Relaxed surfaces of Ir7W2Tl (I4/mmm)

Miller indices refer to the conventional cell with roughly a = 3.9 Å, c = 43.3 Å. A slab's termination, or an adsorbate's site, needn't be the most stable one. Unless it was free, the lattice is the bulk crystal's, which may come from another functional.

A (001) slab (14 Ir, 2 Tl and 4 W atoms), relaxed in r2SCAN:
20
Lattice="3.8787 0 0 0 3.8787 0 0 0 34.3685" pbc="T T F"
Tl 0 0 7.405
Ir 1.939 0 9.582
Ir 0 1.939 9.582
W 0 0 11.301
Ir 1.939 1.939 11.396
Ir 1.939 0 13.354
Ir 0 1.939 13.354
W 0 0 15.228
Ir 1.939 1.939 15.266
Ir 1.939 0 17.184
Ir 0 1.939 17.184
W 0 0 19.141
Ir 1.939 1.939 19.103
Ir 1.939 0 21.014
Ir 0 1.939 21.014
Ir 1.939 1.939 22.972
W 0 0 23.068
Ir 1.939 0 24.786
Ir 0 1.939 24.786
Tl 0 0 26.963

A (118) slab (70 Ir, 10 Tl and 20 W atoms), relaxed in r2SCAN with the first 37 atoms held:
100
Lattice="5.4853 0 0 2.7426 24.4295 0 0 0 26.6261" pbc="T T F"
Ir 1.371 1.255 11.151
Ir 4.114 1.255 11.151
W 5.485 10.528 11.208
Ir 2.743 10.645 11.266
Ir 2.743 23.434 11.555
W 5.485 23.551 11.614
Ir 1.371 8.395 11.67
Ir 4.114 8.395 11.67
Tl 2.743 5.807 11.905
Ir 4.114 21.076 11.904
Ir 6.857 21.076 11.904
W 2.743 18.793 12.292
Ir 5.485 18.751 12.271
Ir 4.114 16.424 12.636
Ir 6.857 16.424 12.636
Ir 2.743 14.096 13.001
W 5.485 14.054 12.98
Tl 2.743 2.611 13.367
Ir 1.371 11.772 13.368
Ir 4.114 11.772 13.368
Ir 1.371 0.023 13.602
Ir 4.114 0.023 13.602
W 2.743 9.296 13.658
Ir 5.485 9.413 13.717
Ir 5.485 22.203 14.006
Ir 1.371 7.163 14.121
Ir 4.114 7.163 14.121
W 2.743 22.32 14.064
Tl 5.485 4.576 14.355
Ir 4.114 19.844 14.355
Ir 6.857 19.844 14.355
Ir 2.743 17.52 14.722
W 5.485 17.562 14.743
Ir 4.114 15.192 15.087
Ir 6.857 15.192 15.087
W 2.743 12.822 15.43
Ir 5.485 12.865 15.451
Ir 5.485 21.123 7.443
W 2.743 21.073 7.542
Ir 4.154 18.88 7.795
Ir 6.817 18.88 7.795
Ir 2.743 16.533 8.163
W 5.485 16.525 8.196
Ir 4.086 14.255 8.5
Ir 6.885 14.255 8.5
Ir 1.365 2.396 8.733
Ir 4.12 2.396 8.733
Tl 2.743 4.884 8.717
W 2.743 11.921 8.91
Ir 5.485 11.904 8.887
Ir 2.743 0.169 9.203
W 5.485 0.348 9.21
Ir 1.376 9.726 9.204
Ir 4.109 9.726 9.204
Tl 5.485 7.192 9.315
Ir 4.112 22.336 9.386
Ir 6.858 22.336 9.386
W 5.485 20.028 9.731
Ir 2.743 19.99 9.808
Ir 4.111 17.643 10.214
Ir 6.86 17.643 10.214
W 2.743 15.301 10.431
Ir 5.485 15.319 10.572
Tl 5.485 3.88 10.843
Ir 4.107 13.011 10.93
Ir 6.864 13.011 10.93
Tl 5.485 1.364 15.814
Ir 1.373 10.536 15.787
Ir 4.113 10.536 15.787
Ir 2.743 8.197 16.132
Ir 4.115 23.219 16.064
Ir 6.855 23.219 16.064
W 5.485 8.16 16.21
Ir 2.743 20.984 16.448
Ir 1.37 5.966 16.586
Ir 4.115 5.966 16.586
W 5.485 21.075 16.575
Ir 4.115 18.61 16.776
Ir 6.856 18.61 16.776
Tl 2.743 3.367 16.869
Ir 5.485 16.291 17.116
W 2.743 16.236 17.337
Ir 4.07 13.924 17.463
Ir 6.9 13.924 17.463
W 5.485 11.588 17.792
Ir 2.743 11.662 17.794
Ir 1.332 9.323 18.184
Ir 4.153 9.323 18.184
Tl 5.485 24.418 18.412
W 2.743 6.932 18.512
Ir 5.485 7.061 18.542
Ir 4.1 21.891 18.535
Ir 6.871 21.891 18.535
W 2.743 19.642 18.792
Ir 5.485 19.716 18.842
Tl 5.485 2.375 18.925
Ir 1.389 4.851 19.011
Ir 4.096 4.851 19.011
Ir 4.074 17.45 19.158
Ir 6.896 17.45 19.158

A (101) slab (42 Ir, 6 Tl and 12 W atoms), relaxed in r2SCAN with the first 20 atoms held:
60
Lattice="3.8787 0 0 -1.9393 21.9136 0 0 0 25.9405" pbc="T T F"
Tl 1.939 11.451 11.233
Ir 0 13.649 11.429
W 1.939 15.341 11.579
Ir 0 17.414 11.763
W 1.939 19.272 11.928
Ir 0 21.227 12.102
W 0 1.269 12.276
Ir 1.939 3.126 12.441
W 0 5.2 12.625
Ir 1.939 6.891 12.775
Tl 0 9.089 12.971
Ir 1.939 13.478 13.36
Ir 0 15.3 13.522
Ir 1.939 17.243 13.695
Ir 0 19.147 13.864
Ir 1.939 21.055 14.034
Ir 1.939 1.05 14.203
Ir 0 2.955 14.373
Ir 1.939 4.898 14.545
Ir 0 6.72 14.707
Ir 0.001 14.525 7.326
W 1.94 15.961 7.786
Ir 0.001 17.839 7.97
W 1.939 19.689 8.075
Tl 0.005 11.964 8.333
Ir 0 21.575 8.31
W 0 1.557 8.409
Ir 1.94 3.401 8.639
Ir 1.939 6.868 8.658
W 0 5.309 8.779
Tl 0.002 9.074 8.909
Ir 1.94 13.916 9.391
Ir 0.001 15.708 9.673
Ir 1.94 17.662 9.826
Ir 0 19.52 9.994
Ir 1.94 21.41 10.141
Ir 1.939 1.382 10.334
Ir 0 3.256 10.478
Ir 1.94 5.189 10.701
Ir 0 6.981 10.744
Tl 1.939 11.076 15.185
Ir 0 13.283 15.28
W 1.94 15.025 15.55
Ir 0 17.059 15.585
Ir 0.001 20.887 15.939
W 1.939 18.929 15.955
W 0 0.892 16.296
Ir 1.939 2.804 16.264
W 0 4.808 16.594
Ir 1.94 6.578 16.627
Tl 0.001 8.784 16.91
Ir 1.939 13.131 17.16
Ir 0 14.962 17.27
Ir 1.939 16.834 17.416
Ir 0 18.787 17.605
Ir 1.939 20.723 17.779
Ir 1.939 0.746 17.946
Ir 0 2.697 18.104
Ir 1.939 4.568 18.294
Ir 0 6.409 18.489

A (118) slab (70 Ir, 10 Tl and 20 W atoms), relaxed in r2SCAN with the first 36 atoms held:
100
Lattice="5.4853 0 0 2.7426 24.4295 0 0 0 26.6489" pbc="T T F"
Ir 2.743 5.163 11.19
W 5.485 5.28 11.249
Ir 4.114 14.553 11.305
Ir 6.857 14.553 11.305
Ir 1.371 2.804 11.54
Ir 4.114 2.804 11.54
Tl 5.485 11.966 11.54
W 2.743 0.522 11.927
Ir 5.485 0.48 11.906
Ir 4.114 22.582 12.271
Ir 6.857 22.582 12.271
W 2.743 20.212 12.615
Ir 5.485 20.254 12.636
Tl 5.485 8.769 13.003
Ir 4.114 17.93 13.003
Ir 6.857 17.93 13.003
Ir 1.371 6.182 13.237
Ir 4.114 6.182 13.237
W 5.485 15.455 13.293
Ir 2.743 15.572 13.352
Ir 5.485 3.931 13.641
W 2.743 4.048 13.7
Ir 4.114 13.321 13.756
Ir 6.857 13.321 13.756
Ir 1.371 1.573 13.99
Ir 4.114 1.573 13.99
Tl 2.743 10.734 13.99
W 2.743 23.72 14.378
Ir 5.485 23.678 14.357
Ir 4.114 21.35 14.722
Ir 6.857 21.35 14.722
Ir 2.743 19.023 15.087
W 5.485 18.981 15.065
Tl 2.743 7.537 15.453
Ir 4.114 16.698 15.453
Ir 6.857 16.698 15.453
Ir 1.326 0.529 7.496
Ir 4.159 0.529 7.496
Ir 5.485 22.676 7.821
W 2.743 22.76 7.85
Ir 4.147 20.402 8.143
Ir 6.824 20.402 8.143
Tl 5.485 11.02 8.346
Ir 1.382 8.534 8.361
Ir 4.103 8.534 8.361
Ir 2.743 18.063 8.501
W 5.485 18.092 8.532
Ir 5.485 6.312 8.848
W 2.743 6.461 8.847
Ir 4.129 15.877 8.812
Ir 6.842 15.877 8.812
Tl 2.743 13.346 8.956
Ir 1.328 4.064 9.175
Ir 4.157 4.064 9.175
W 5.485 1.788 9.319
Ir 2.743 1.713 9.52
Ir 4.121 23.799 9.858
Ir 6.849 23.799 9.858
W 5.485 21.444 10.077
Ir 2.743 21.465 10.224
Tl 2.743 10.033 10.473
Ir 4.117 19.16 10.565
Ir 6.854 19.16 10.565
Ir 1.38 7.425 10.783
Ir 4.105 7.425 10.783
W 2.743 16.687 10.769
Ir 5.485 16.79 10.895
Ir 1.369 4.944 15.7
Ir 4.116 4.944 15.7
W 2.743 14.309 15.839
Ir 5.485 14.348 15.767
Ir 2.743 2.708 16.101
W 5.485 2.796 16.215
Ir 1.372 12.117 16.215
Ir 4.113 12.117 16.215
Ir 1.379 0.329 16.42
Ir 4.107 0.329 16.42
Tl 5.485 9.511 16.494
Ir 2.743 22.432 16.825
W 5.485 22.447 16.925
Ir 4.116 20.065 17.255
Ir 6.854 20.065 17.255
W 2.743 17.706 17.449
Ir 5.485 17.793 17.439
Ir 4.076 15.465 17.83
Ir 6.895 15.465 17.83
Tl 5.485 6.166 18.026
W 5.485 13.06 18.15
Ir 1.379 3.627 18.176
Ir 4.106 3.627 18.176
Ir 2.743 13.204 18.172
W 2.743 1.447 18.448
Ir 5.485 1.435 18.488
Tl 2.743 8.514 18.615
Ir 1.357 10.986 18.634
Ir 4.128 10.986 18.634
Ir 4.149 23.535 18.858
Ir 6.822 23.535 18.858
W 2.743 21.35 19.093
Ir 5.485 21.289 19.187

A (118) slab (70 Ir, 10 Tl and 20 W atoms), relaxed in r2SCAN:
100
Lattice="5.4853 0 0 2.7426 24.4295 0 0 0 26.7039" pbc="T T F"
Ir 1.382 9.708 7.433
Ir 4.104 9.708 7.433
Tl 5.485 7.158 7.512
Ir 2.743 0.174 7.594
W 5.485 0.119 7.697
Ir 4.155 22.363 7.952
Ir 6.816 22.363 7.952
Ir 2.743 20.049 8.296
W 5.485 20.064 8.352
Ir 4.079 17.769 8.581
Ir 6.891 17.769 8.581
Ir 5.485 15.403 8.885
W 2.743 15.456 8.91
Tl 5.485 3.766 9.071
W 5.485 10.79 9.181
Ir 4.145 13.133 9.164
Ir 6.826 13.133 9.164
Ir 2.743 10.771 9.439
Ir 1.369 1.29 9.513
Ir 4.116 1.29 9.513
Ir 1.367 8.528 9.758
Ir 4.119 8.528 9.758
Tl 2.743 5.94 9.879
W 5.485 23.551 9.921
Ir 2.743 23.479 9.992
Ir 4.109 21.115 10.377
Ir 6.862 21.115 10.377
W 2.743 18.806 10.546
Ir 5.485 18.792 10.675
Ir 4.114 16.466 10.958
Ir 6.857 16.466 10.958
W 5.485 14.11 11.136
Ir 2.743 14.13 11.251
Ir 1.368 11.819 11.558
Ir 4.117 11.819 11.558
Tl 2.743 2.599 11.7
W 2.743 9.399 11.774
Ir 5.485 9.455 11.835
Ir 1.378 0.009 12.049
Ir 4.107 0.009 12.049
Ir 1.383 7.213 12.16
Ir 4.102 7.213 12.16
Tl 5.485 4.65 12.468
Ir 5.485 22.212 12.454
W 2.743 22.301 12.557
Ir 4.112 19.842 12.769
Ir 6.859 19.842 12.769
Ir 2.743 17.525 13.046
W 5.485 17.561 13.104
Ir 4.114 15.192 13.352
Ir 6.857 15.192 13.352
W 2.743 12.824 13.599
Ir 5.485 12.86 13.658
Ir 1.369 10.542 13.935
Ir 4.116 10.542 13.935
W 5.485 8.083 14.147
Tl 5.485 1.305 14.236
Ir 2.743 8.173 14.25
Ir 4.126 23.171 14.544
Ir 6.845 23.171 14.544
Ir 1.378 5.946 14.655
Ir 4.107 5.946 14.655
Ir 2.743 20.929 14.869
W 5.485 20.986 14.93
Tl 2.743 3.356 15.004
Ir 4.111 18.565 15.146
Ir 6.86 18.565 15.146
Ir 5.485 16.254 15.452
W 2.743 16.275 15.568
Ir 4.114 13.918 15.746
Ir 6.856 13.918 15.746
Ir 2.743 11.592 16.029
W 5.485 11.579 16.158
Ir 1.366 9.27 16.327
Ir 4.119 9.27 16.327
Ir 5.485 6.905 16.712
Tl 2.743 0.015 16.825
W 2.743 6.834 16.783
Ir 4.109 21.856 16.946
Ir 6.861 21.856 16.946
Ir 1.369 4.665 17.191
Ir 4.116 4.665 17.191
Ir 5.485 19.613 17.265
Ir 4.083 17.252 17.54
Ir 6.888 17.252 17.54
W 2.743 19.594 17.523
Tl 5.485 2.189 17.633
W 5.485 14.929 17.794
Ir 2.743 14.981 17.818
Ir 4.149 12.616 18.123
Ir 6.822 12.616 18.123
W 2.743 10.32 18.352
Ir 5.485 10.335 18.407
Ir 1.412 8.021 18.752
Ir 4.073 8.021 18.752
W 5.485 5.836 19.007
Ir 2.743 5.78 19.11
Tl 2.743 23.226 19.192
Ir 4.124 20.676 19.271
Ir 6.846 20.676 19.271

A (116) slab (56 Ir, 8 Tl and 16 W atoms), relaxed in r2SCAN with the first 31 atoms held:
80
Lattice="5.4853 0 0 0 23.3269 0 0 0 24.8579" pbc="T T F"
Ir 1.371 18.974 10.544
Ir 4.114 18.974 10.544
Ir 1.371 3.733 10.661
Ir 4.114 3.733 10.661
Tl 0 8.339 10.932
W 2.743 16.653 11.135
Ir 0 16.697 11.151
Ir 2.743 1.537 11.299
W 0 1.66 11.345
Ir 1.371 14.424 11.76
Ir 4.114 14.424 11.76
Ir 1.371 22.556 11.894
Ir 4.114 22.556 11.894
W 0 11.993 12.309
Ir 2.743 12.115 12.355
Ir 0 20.283 12.503
W 2.743 20.327 12.519
Tl 0 5.314 12.722
Ir 1.371 9.92 12.993
Ir 4.114 9.92 12.993
Ir 1.371 18.006 13.11
Ir 4.114 18.006 13.11
Ir 1.371 2.765 13.227
Ir 4.114 2.765 13.227
Tl 2.743 7.372 13.498
W 0 15.686 13.701
Ir 2.743 15.73 13.718
Ir 0 0.57 13.865
W 2.743 0.693 13.911
Ir 1.371 13.457 14.326
Ir 4.114 13.457 14.326
Ir 0 22.128 7.451
W 2.743 22.099 7.553
Tl 0 7.065 7.832
Ir 1.356 11.803 7.979
Ir 4.13 11.803 7.979
Ir 1.332 19.935 8.028
Ir 4.154 19.935 8.028
Ir 1.38 4.611 8.137
Ir 4.105 4.611 8.137
Tl 2.743 9.323 8.204
Ir 2.743 17.625 8.668
W 0 17.652 8.681
Ir 0 2.439 8.84
W 2.743 2.619 8.827
Ir 1.373 0.217 9.251
Ir 4.112 0.217 9.251
Ir 1.407 15.422 9.256
Ir 4.079 15.422 9.256
W 2.743 13.077 9.609
Ir 0 13.104 9.849
W 0 21.27 9.843
Ir 2.743 21.266 9.915
Tl 2.743 6.312 10.08
Ir 1.38 10.903 10.427
Ir 4.105 10.903 10.427
Ir 1.371 21.587 14.414
Ir 4.114 21.587 14.414
Ir 0 11.135 14.939
W 2.743 11.075 14.984
Ir 2.743 19.314 15
W 0 19.293 15.206
Tl 2.743 4.214 15.453
Ir 1.375 8.965 15.646
Ir 4.11 8.965 15.646
Ir 1.331 16.998 15.605
Ir 4.155 16.998 15.605
Ir 1.366 1.713 15.812
Ir 4.119 1.713 15.812
Tl 0 6.475 15.921
W 2.743 14.741 16.175
Ir 0 14.787 16.191
W 0 22.833 16.316
Ir 2.743 22.906 16.343
Ir 1.417 12.494 16.828
Ir 4.068 12.494 16.828
Ir 1.329 20.69 16.904
Ir 4.157 20.69 16.904
W 0 10.323 17.325
Ir 2.743 10.3 17.423

A (114) slab (56 Ir, 8 Tl and 16 W atoms), relaxed in r2SCAN:
80
Lattice="5.4853 0 0 2.7426 22.5063 0 0 0 24.8438" pbc="T T F"
Ir 4.07 16.572 7.505
Ir 6.901 16.572 7.505
Tl 2.743 10.19 7.583
Ir 2.743 22.455 7.78
W 5.485 22.424 7.875
Ir 1.349 5.703 7.992
Ir 4.136 5.703 7.992
Ir 5.485 14.402 8.249
W 2.743 14.491 8.275
Ir 4.073 20.323 8.532
Ir 6.897 20.323 8.532
W 2.743 3.827 8.842
Ir 5.485 3.647 8.878
Ir 4.11 12.317 8.928
Ir 6.86 12.317 8.928
W 2.743 18.042 9.092
Ir 5.485 18.106 9.298
Ir 1.373 1.478 9.469
Ir 4.112 1.478 9.469
Tl 2.743 7.542 9.617
Tl 5.485 9.826 9.698
Ir 4.115 15.873 10.063
Ir 6.856 15.873 10.063
W 2.743 21.774 10.241
Ir 5.485 21.764 10.307
Ir 1.377 5.069 10.588
Ir 4.108 5.069 10.588
W 5.485 13.52 10.743
Ir 2.743 13.603 10.812
Ir 4.119 19.561 11.157
Ir 6.852 19.561 11.157
Ir 2.743 2.919 11.398
W 5.485 3.006 11.428
Ir 4.111 11.505 11.636
Ir 6.859 11.505 11.636
W 5.485 17.367 11.846
Ir 2.743 17.334 11.857
Ir 1.383 0.704 12.198
Ir 4.102 0.704 12.198
Tl 2.743 9.026 12.358
Tl 5.485 6.796 12.486
Ir 4.126 15.118 12.646
Ir 6.845 15.118 12.646
Ir 2.743 20.994 12.987
W 5.485 20.961 12.998
Ir 1.369 4.317 13.208
Ir 4.117 4.317 13.208
W 2.743 12.816 13.415
Ir 5.485 12.903 13.445
Ir 4.119 18.767 13.687
Ir 6.852 18.767 13.687
Ir 5.485 2.219 14.032
W 2.743 2.302 14.101
Ir 1.366 10.753 14.256
Ir 4.119 10.753 14.256
Ir 5.485 16.565 14.537
W 2.743 16.555 14.603
Ir 4.115 22.455 14.78
Ir 6.856 22.455 14.78
Tl 2.743 5.996 15.146
Tl 5.485 8.28 15.227
Ir 4.116 14.344 15.374
Ir 6.855 14.344 15.374
Ir 5.485 20.222 15.546
W 2.743 20.286 15.752
Ir 1.368 3.505 15.916
Ir 4.118 3.505 15.916
W 5.485 11.995 16.002
Ir 2.743 12.175 15.965
Ir 4.073 18.005 16.312
Ir 6.897 18.005 16.312
W 5.485 1.331 16.569
Ir 2.743 1.42 16.595
Ir 1.394 10.119 16.852
Ir 4.092 10.119 16.852
W 5.485 15.904 16.969
Ir 2.743 15.873 17.064
Tl 5.485 5.632 17.261
Ir 4.07 21.756 17.339
Ir 6.901 21.756 17.339

A (116) slab (56 Ir, 8 Tl and 16 W atoms), relaxed in r2SCAN with the first 32 atoms held:
80
Lattice="5.4853 0 0 0 23.3269 0 0 0 24.8714" pbc="T T F"
Ir 0 0.825 10.545
W 2.743 0.869 10.562
Tl 0 9.183 10.765
Ir 1.371 13.79 11.036
Ir 4.114 13.79 11.036
Ir 1.371 21.876 11.153
Ir 4.114 21.876 11.153
Ir 1.371 6.635 11.27
Ir 4.114 6.635 11.27
Tl 2.743 11.241 11.54
W 0 19.555 11.743
Ir 2.743 19.599 11.76
Ir 0 4.44 11.908
W 2.743 4.562 11.954
Ir 1.371 17.326 12.369
Ir 4.114 17.326 12.369
Ir 1.371 2.131 12.503
Ir 4.114 2.131 12.503
W 2.743 14.895 12.918
Ir 0 15.018 12.964
W 0 23.229 13.128
Ir 2.743 23.185 13.111
Tl 2.743 8.216 13.331
Ir 1.371 12.822 13.602
Ir 4.114 12.822 13.602
Ir 1.371 20.908 13.719
Ir 4.114 20.908 13.719
Ir 1.371 5.668 13.836
Ir 4.114 5.668 13.836
Tl 0 10.274 14.107
Ir 0 18.632 14.326
W 2.743 18.588 14.31
Ir 1.329 4 7.521
Ir 4.157 4 7.521
Ir 0 16.947 7.944
W 2.743 16.908 8.011
Ir 2.743 1.752 8.105
W 0 1.867 8.105
Ir 1.382 14.813 8.443
Ir 4.103 14.813 8.443
Tl 2.743 10.008 8.475
Ir 1.421 22.874 8.666
Ir 4.064 22.874 8.666
Ir 1.359 7.554 8.792
Ir 4.126 7.554 8.792
Tl 0 12.287 8.875
W 0 5.46 9.206
Ir 0 20.583 9.28
W 2.743 20.636 9.266
Ir 2.743 5.372 9.421
Ir 1.371 18.358 9.73
Ir 4.114 18.358 9.73
Ir 1.374 3.094 9.99
Ir 4.111 3.094 9.99
W 0 15.867 10.315
Ir 2.743 16.008 10.383
Ir 2.743 3.449 14.488
W 0 3.591 14.556
Ir 1.374 16.363 14.882
Ir 4.111 16.363 14.882
Ir 1.371 1.099 15.141
Ir 4.114 1.099 15.141
Ir 2.743 14.085 15.45
W 2.743 22.148 15.605
Ir 0 22.201 15.591
W 0 13.998 15.665
Tl 0 7.17 15.996
Ir 1.359 11.904 16.079
Ir 4.126 11.904 16.079
Ir 1.421 19.91 16.206
Ir 4.064 19.91 16.206
Ir 1.382 4.645 16.429
Ir 4.103 4.645 16.429
Tl 2.743 9.449 16.396
W 0 17.591 16.767
Ir 2.743 17.706 16.766
Ir 0 2.51 16.927
W 2.743 2.549 16.86
Ir 1.329 15.458 17.351
Ir 4.157 15.458 17.351

A (112) slab (56 Ir, 8 Tl and 16 W atoms), relaxed in r2SCAN with the first 32 atoms held:
80
Lattice="5.4853 0 0 0 21.9992 0 0 0 25.3168" pbc="T T F"
Tl 0 9.054 10.594
Ir 1.371 21.144 10.731
Ir 4.114 21.144 10.731
Tl 2.743 11.236 10.869
Ir 1.371 2.943 11.209
Ir 4.114 2.943 11.209
W 2.743 15.11 11.355
Ir 0 15.24 11.372
Ir 1.371 6.693 11.68
Ir 4.114 6.693 11.68
W 2.743 19.026 11.847
Ir 0 19.073 11.853
Ir 0 0.875 12.331
W 2.743 0.922 12.337
Ir 1.371 13.254 12.504
Ir 4.114 13.254 12.504
Ir 0 4.708 12.812
W 2.743 4.837 12.829
Ir 1.371 17.004 12.975
Ir 4.114 17.004 12.975
Tl 2.743 8.712 13.316
Ir 1.371 20.803 13.453
Ir 4.114 20.803 13.453
Tl 0 10.894 13.59
Ir 1.371 2.601 13.93
Ir 4.114 2.601 13.93
W 0 14.768 14.077
Ir 2.743 14.898 14.093
Ir 1.371 6.352 14.401
Ir 4.114 6.352 14.401
W 0 18.684 14.569
Ir 2.743 18.731 14.574
Ir 0 5.304 7.467
W 2.743 5.314 7.554
Ir 1.33 17.642 7.675
Ir 4.155 17.642 7.675
Tl 2.743 9.346 8.058
Ir 1.335 21.447 8.126
Ir 4.15 21.447 8.126
Tl 0 11.6 8.277
Ir 1.335 3.31 8.539
Ir 4.151 3.31 8.539
Ir 2.743 15.603 8.74
W 0 15.686 8.744
Ir 1.364 7.006 8.892
Ir 4.122 7.006 8.892
W 0 19.424 8.956
Ir 2.743 19.395 9.231
W 0 1.185 9.469
Ir 2.743 1.233 9.658
Ir 1.369 13.643 9.733
Ir 4.117 13.643 9.733
W 0 5.076 10.025
Ir 2.743 5.055 10.071
Ir 1.377 17.337 10.302
Ir 4.109 17.337 10.302
Ir 2.743 0.531 15.086
W 0 0.629 15.088
Ir 1.381 12.9 15.227
Ir 4.104 12.9 15.227
Ir 2.743 4.357 15.496
W 0 4.494 15.713
Ir 1.377 16.642 15.754
Ir 4.108 16.642 15.754
Tl 0 8.424 16.099
Ir 1.376 20.443 16.307
Ir 4.109 20.443 16.307
Ir 1.334 2.261 16.598
Ir 4.151 2.261 16.598
Tl 2.743 10.539 16.566
W 2.743 14.41 16.749
Ir 0 14.597 16.682
Ir 1.388 6.087 17
Ir 4.097 6.087 17
W 2.743 18.388 17.088
Ir 0 18.385 17.176
Ir 0 0.264 17.645
W 2.743 0.284 17.579
Ir 1.358 12.688 17.874
Ir 4.127 12.688 17.874

A (112) slab (56 Ir, 8 Tl and 16 W atoms), relaxed in r2SCAN with the first 32 atoms held:
80
Lattice="5.4853 0 0 0 21.9992 0 0 0 25.1473" pbc="T T F"
Ir 2.743 5.049 10.573
W 0 5.179 10.589
Ir 1.371 17.346 10.736
Ir 4.114 17.346 10.736
Tl 0 9.054 11.076
Ir 1.371 21.144 11.213
Ir 4.114 21.144 11.213
Tl 2.743 11.236 11.35
Ir 1.371 2.943 11.69
Ir 4.114 2.943 11.69
W 2.743 15.11 11.837
Ir 0 15.24 11.853
Ir 1.371 6.693 12.161
Ir 4.114 6.693 12.161
W 2.743 19.026 12.329
Ir 0 19.073 12.335
Ir 0 0.875 12.812
W 2.743 0.922 12.818
Ir 1.371 13.254 12.986
Ir 4.114 13.254 12.986
Ir 0 4.708 13.294
W 2.743 4.837 13.31
Ir 1.371 17.004 13.457
Ir 4.114 17.004 13.457
Tl 2.743 8.712 13.797
Ir 1.371 20.803 13.934
Ir 4.114 20.803 13.934
Tl 0 10.894 14.071
Ir 1.371 2.601 14.411
Ir 4.114 2.601 14.411
W 0 14.768 14.558
Ir 2.743 14.898 14.574
Ir 0 1.494 7.49
W 2.743 1.482 7.552
Ir 1.378 13.923 7.679
Ir 4.107 13.923 7.679
Ir 0 5.34 7.973
W 2.743 5.349 8.045
Ir 1.334 17.635 8.119
Ir 4.151 17.635 8.119
Tl 2.743 9.389 8.515
Tl 0 11.542 8.48
Ir 1.339 21.5 8.535
Ir 4.147 21.5 8.535
Ir 1.378 3.281 8.854
Ir 4.108 3.281 8.854
W 0 15.589 8.932
Ir 2.743 15.577 9.235
Ir 1.378 7.02 9.383
Ir 4.108 7.02 9.383
W 0 19.331 9.467
Ir 2.743 19.411 9.663
W 0 1.157 10.054
Ir 2.743 1.211 10.058
Ir 1.356 13.596 10.265
Ir 4.13 13.596 10.265
Ir 1.356 6.352 14.883
Ir 4.13 6.352 14.883
Ir 2.743 18.737 15.089
W 0 18.791 15.093
Ir 2.743 0.536 15.484
W 0 0.617 15.681
Ir 1.378 12.928 15.764
Ir 4.108 12.928 15.764
Ir 2.743 4.371 15.913
W 0 4.359 16.216
Ir 1.378 16.666 16.294
Ir 4.108 16.666 16.294
Tl 2.743 10.559 16.632
Ir 1.339 20.447 16.613
Ir 4.147 20.447 16.613
Tl 0 8.406 16.667
Ir 1.334 2.313 17.029
Ir 4.151 2.313 17.029
W 2.743 14.599 17.102
Ir 0 14.608 17.174
Ir 1.378 6.025 17.469
Ir 4.107 6.025 17.469
W 2.743 18.466 17.595
Ir 0 18.454 17.657
